Relaxed crystal structures

MgSi2B12 (Pnma), relaxed in r2SCAN+rVV10:
{"group": "Pnma", "cell": {"a": 10.992, "b": 6.105, "c": 8.371}, "sites": [["Mg", "4c", 0.0709, 0.25, 0.1587], ["Si", "4c", 0.0814, 0.25, 0.8675], ["Si", "4c", 0.4157, 0.25, 0.101], ["B", "4c", 0.1007, 0.25, 0.4452], ["B", "4c", 0.1532, 0.25, 0.6485], ["B", "4c", 0.3527, 0.25, 0.3451], ["B", "4c", 0.4031, 0.25, 0.5568], ["B", "8d", 0.1693, 0.5146, 0.9666], ["B", "8d", 0.1728, 0.0167, 0.5299], ["B", "8d", 0.2082, 0.5919, 0.1661], ["B", "8d", 0.2129, 0.091, 0.3333]]}

Tl2MgSiSe4 (C2), relaxed in r2SCAN+rVV10:
{"group": "C2", "cell": {"a": 7.606, "b": 10.995, "c": 6.21, "beta": 118.81}, "sites": [["Si", "2a", 0, 0, 0], ["Mg", "2b", 0, 0.0136, 0.5], ["Tl", "2a", 0, 0.3748, 0], ["Tl", "2b", 0, 0.6363, 0.5], ["Se", "4c", 0.1994, 0.1222, 0.9093], ["Se", "4c", 0.1973, 0.8872, 0.3422]]}

TlMgSiTe3 (P-31m), relaxed in r2SCAN+rVV10:
{"group": "P-31m", "cell": {"a": 7.175, "c": 8.675}, "sites": [["Tl", "2c", "1/3", "2/3", 0], ["Mg", "2d", "1/3", "2/3", 0.5], ["Si", "2e", 0, 0, 0.3659], ["Te", "6k", 0.3373, 0, 0.2906]]}

MgInSiSe3 (P-31m), relaxed in r2SCAN+rVV10:
{"group": "P-31m", "cell": {"a": 6.563, "c": 8.307}, "sites": [["Mg", "2c", "1/3", "2/3", 0], ["In", "2d", "1/3", "2/3", 0.5], ["Si", "2e", 0, 0, 0.1377], ["Se", "6k", 0.3354, 0, 0.2063]]}

Tl2MgSi3Se8 (C2/c), relaxed in r2SCAN+rVV10:
{"group": "C2/c", "cell": {"a": 7.439, "b": 11.634, "c": 17.65, "beta": 86.46}, "sites": [["Mg", "4e", 0, 0.2312, 0.25], ["Si", "4e", 0, 0.7702, 0.25], ["Si", "8f", 0.235, 0.1953, 0.4236], ["Se", "8f", 0.2544, 0.3814, 0.2518], ["Se", "8f", 0.9852, 0.126, 0.3782], ["Se", "8f", 0.4977, 0.1472, 0.3549], ["Se", "8f", 0.2253, 0.3858, 0.4589], ["Tl", "8f", 0.7276, 0.3643, 0.4247]]}

MgSiTe3 (Fdd2), relaxed in r2SCAN+rVV10:
{"group": "Fdd2", "cell": {"a": 13.434, "b": 25.361, "c": 7.599}, "sites": [["Mg", "8a", 0, 0, 0], ["Mg", "8a", 0, 0, 0.5594], ["Si", "16b", 0.0981, 0.1406, 0.0123], ["Te", "16b", 0.0087, 0.0841, 0.2305], ["Te", "16b", 0.1697, 0.9897, 0.7807], ["Te", "16b", 0.0323, 0.1242, 0.7002]]}

PbMgSi2Se6 (Fdd2), relaxed in r2SCAN+rVV10:
{"group": "Fdd2", "cell": {"a": 11.857, "b": 23.978, "c": 7.603}, "sites": [["Mg", "8a", 0, 0, 0], ["Pb", "8a", 0, 0, 0.5415], ["Si", "16b", 0.0968, 0.1388, -0.0018], ["Se", "16b", 0.018, 0.0847, 0.1972], ["Se", "16b", 0.1772, 0.982, 0.7961], ["Se", "16b", 0.0389, 0.1244, 0.704]]}

Tl2MgSiSe4 (Cm), relaxed in r2SCAN+rVV10:
{"group": "Cm", "cell": {"a": 6.775, "b": 12.128, "c": 6.332, "beta": 121.24}, "sites": [["Tl", "4b", 0, 0.2082, 0], ["Mg", "2a", 0.4707, 0, 0.7191], ["Si", "2a", 0.5145, 0, 0.2504], ["Se", "2a", 0.1841, 0, 0.8649], ["Se", "2a", 0.8122, 0, 0.1769], ["Se", "4b", 0.0111, 0.3478, 0.4621]]}

Tl2MgSiSe4 (C2/c), relaxed in r2SCAN+rVV10:
{"group": "C2/c", "cell": {"a": 11.176, "b": 10.54, "c": 15.971, "beta": 107.58}, "sites": [["Tl", "8f", 0.4582, 0.2172, 0.1081], ["Tl", "8f", 0.2047, 0.0133, 0.6162], ["Mg", "8f", 0.4107, 0.1502, 0.8346], ["Si", "8f", 0.1508, 0.0905, 0.3511], ["Se", "4e", 0, 0.9641, 0.25], ["Se", "4e", 0, 0.5044, 0.25], ["Se", "8f", 0.2159, 0.4433, 0.068], ["Se", "8f", 0.2512, 0.2134, 0.2783], ["Se", "8f", 0.4376, 0.3041, 0.5602]]}

Tl2MgSiSe4 (P4/nbm), relaxed in r2SCAN+rVV10:
{"group": "P4/nbm", "origin": 1, "cell": {"a": 8.07, "c": 6.495}, "sites": [["Tl", "2a", 0, 0, 0], ["Tl", "2b", 0, 0, 0.5], ["Si", "2c", 0, 0.5, 0], ["Mg", "2d", 0, 0.5, 0.5], ["Se", "8m", 0.1584, 0.6584, 0.2216]]}
